Relaxed crystal structures

MgP2 (Pa-3), relaxed in r2SCAN:
{"group": "Pa-3", "cell": {"a": 6.341}, "sites": [["Mg", "4a", 0, 0, 0], ["P", "8c", 0.4071, 0.4071, 0.4071]]}

AlP2 (Pa-3), relaxed in r2SCAN:
{"group": "Pa-3", "cell": {"a": 5.951}, "sites": [["Al", "4a", 0, 0, 0], ["P", "8c", 0.3975, 0.3975, 0.3975]]}
